Relaxed crystal structures

Zr2WRe3 (P63/mmc), relaxed in PBEsol:
{"group": "P6_3/mmc", "cell": {"a": 5.304, "c": 8.559}, "sites": [["Zr", "4f", "1/3", "2/3", 0.0617], ["W", "2a", 0, 0, 0], ["Re", "6h", 0.8286, 0.6572, 0.25]]}

Zr3TaRe4 (Im-3m), relaxed in r2SCAN:
{"group": "Im-3m", "cell": {"a": 6.521}, "sites": [["Ta", "2a", 0, 0, 0], ["Zr", "6b", 0, 0.5, 0.5], ["Re", "8c", 0.25, 0.25, 0.25]]}

PaZr3Re6Os2 (P3m1), relaxed in r2SCAN:
{"group": "P3m1", "cell": {"a": 5.213, "c": 8.955}, "sites": [["Pa", "1b", "1/3", "2/3", 0.062], ["Zr", "1b", "1/3", "2/3", 0.44], ["Zr", "1c", "2/3", "1/3", 0.5651], ["Zr", "1c", "2/3", "1/3", 0.9318], ["Os", "1a", 0, 0, 0.0024], ["Os", "1a", 0, 0, 0.5038], ["Re", "3d", 0.8286, 0.1714, 0.2576], ["Re", "3d", 0.1701, 0.8299, 0.7485]]}

Zr2Re3Os (P63/mmc), relaxed in r2SCAN:
{"group": "P6_3/mmc", "cell": {"a": 5.204, "c": 8.789}, "sites": [["Zr", "4f", "1/3", "2/3", 0.0633], ["Re", "6h", 0.8286, 0.6572, 0.25], ["Os", "2a", 0, 0, 0]]}

HfZr3W2Re6 (P3m1), relaxed in r2SCAN:
{"group": "P3m1", "cell": {"a": 5.328, "c": 8.604}, "sites": [["Hf", "1b", "1/3", "2/3", 0.0617], ["Zr", "1b", "1/3", "2/3", 0.438], ["Zr", "1c", "2/3", "1/3", 0.5619], ["Zr", "1c", "2/3", "1/3", 0.9391], ["W", "1a", 0, 0, 0.0004], ["W", "1a", 0, 0, 0.5007], ["Re", "3d", 0.8283, 0.1717, 0.2498], ["Re", "3d", 0.1718, 0.8282, 0.7511]]}

ZrWOs (Imma), relaxed in r2SCAN:
{"group": "Imma", "cell": {"a": 5.556, "b": 5.218, "c": 7.288}, "sites": [["Zr", "4e", 0, 0.25, 0.1246], ["W", "4b", 0, 0, 0.5], ["Os", "4d", 0.25, 0.25, 0.75]]}

Zr4W2Re7 (R-3m), relaxed in r2SCAN:
{"group": "R-3m", "cell": {"a": 5.187, "c": 28.885}, "sites": [["Re", "3a", 0, 0, 0], ["Re", "18h", 0.8343, 0.1657, 0.2564], ["Zr", "6c", 0, 0, 0.167], ["Zr", "6c", 0, 0, 0.3498], ["W", "6c", 0, 0, 0.4541]]}

Zr4W4Re5 (C2/m), relaxed in r2SCAN:
{"group": "C2/m", "cell": {"a": 9.02, "b": 5.203, "c": 10.139, "beta": 106.81}, "sites": [["Re", "2a", 0, 0, 0], ["W", "4i", 0.0893, 0, 0.7702], ["Re", "8j", 0.3384, 0.7515, 0.7692], ["Zr", "4i", 0.1689, 0, 0.5017], ["Zr", "4i", 0.3512, 0, 0.0509], ["W", "4i", 0.4548, 0, 0.3631]]}

HfZr5W2Re10 (R3m), relaxed in r2SCAN:
{"group": "R3m", "cell": {"a": 5.308, "c": 38.785}, "sites": [["Hf", "3a", 0, 0, 0.0415], ["Zr", "3a", 0, 0, 0.9589], ["Zr", "3a", 0, 0, 0.1795], ["Zr", "3a", 0, 0, 0.2637], ["Zr", "3a", 0, 0, 0.8204], ["Zr", "3a", 0, 0, 0.7363], ["W", "3a", 0, 0, 0.3894], ["W", "3a", 0, 0, 0.6108], ["Re", "3a", 0, 0, 0.4998], ["Re", "9b", 0.5002, 0.4998, 0.0002], ["Re", "9b", 0.5051, 0.4949, 0.2221], ["Re", "9b", 0.4947, 0.5053, 0.7778]]}

HfZr3W2Re6 (Cm), relaxed in r2SCAN:
{"group": "Cm", "cell": {"a": 9.147, "b": 5.307, "c": 8.693, "beta": 90}, "sites": [["Hf", "2a", 0.3333, 0, 0.062], ["Zr", "2a", 0.3332, 0, 0.4405], ["Zr", "2a", 0.6683, 0, 0.5618], ["Zr", "2a", 0.6683, 0, 0.9415], ["Re", "2a", 0.0008, 0, 0.0016], ["Re", "2a", 0.0006, 0, 0.5019], ["W", "2a", 0.8319, 0, 0.2511], ["W", "2a", 0.1698, 0, 0.7522], ["Re", "4b", 0.0856, 0.7422, 0.2509], ["Re", "4b", 0.916, 0.7421, 0.7522]]}
